KIrTe2 (P63/mmc)

This crystal was modelled from CsIrS2 (P63/mmc; itself a constructed crystal) by replacing S by Te, then replacing Cs by K.

How was it computed?
r2SCAN: meta-GGA DFT (our DFT code), gave the structure
HSE06: hybrid DFT (VASP), at the r2SCAN geometry
PBEsol: plane-wave DFT (our DFT code), relaxed for itself

Computing times, on virtual CPUs of a shared AMD EPYC server
Method | k-points | One run
r2SCAN (our DFT code) | 7×7×2 | 54 s on 1 CPU
PBEsol (our DFT code) | 7×7×2 | 23 s on 1 CPU
SCAN (GPAW) | 7×7×2 | not given
DSH (our DFT code) | 4×4×1 | 63 s on 1 CPU
HSE06 (VASP) | 4×4×1 | not given
RPA@r2SCAN (VASP) | n/a | not given
One run is the wall time to compute the 8-atom cell from scratch, at fixed geometry with those k-points, plus any analysis of its bands, orbitals and charges, which differs between methods. One run of DSH (our DFT code) leaves out the run for its permittivity. Semilocal runs correct the energies, forces and stresses of HSE06 (VASP) for a coarse k-mesh, and a single run's time leaves them out. The RPA's time for a cell covers about twenty starts of its program, on the primitive cell and several k-meshes, which count as one run.

Spin-orbit coupling is left out of the properties listed below, though the crystal holds Ir and Te. The HSE06 k-mesh is coarse, which can put its gap about 0.05 eV off.

What does the calculation predict?
Band gap (eV): r2SCAN gives 1.03, HSE06 gives 1.43, PBEsol gives 0.68
Formation energy (eV/atom): r2SCAN gives −0.625, PBEsol gives −0.494
Volume per atom (Å³): r2SCAN gives 28.33, PBEsol gives 27.66
Mean static permittivity: r2SCAN gives 12.8
Bulk modulus (GPa): PBEsol gives 47
Harmonic-mean electron mass (m_e): r2SCAN gives 0.277, HSE06 gives 0.270, PBEsol gives 0.243

In r2SCAN the gap is indirect; the valence edge is mainly Te p and Ir d. In Quantum ESPRESSO, PBEsol gives a formation energy of −0.451 eV/atom (while in our DFT code it gives −0.494 eV/atom).

What is known of its stability?
At 0 K, r2SCAN finds no imaginary vibration at the zone centre. The RPA's numerical error is about 5 meV per atom in a crystal with a clear gap and 15 in one without, or at times three times that, so it doesn't resolve smaller differences. In RPA@r2SCAN (VASP), at the r2SCAN geometry, this crystal's formation energy from the elements is −0.613 eV/atom.

Where are the atoms?
data_KIrTe2
_symmetry_space_group_name_H-M 'P63/mmc'
_symmetry_Int_Tables_number 194
_cell_length_a 4.107
_cell_length_b 4.107
_cell_length_c 15.515
_cell_angle_alpha 90
_cell_angle_beta 90
_cell_angle_gamma 120
loop_
_atom_site_label
_atom_site_fract_x
_atom_site_fract_y
_atom_site_fract_z
Te1 0.6667 0.3333 0.0833
K1 0.3333 0.6667 0.25
Ir1 0 0 0

K has 6 Te at 3.51 Å.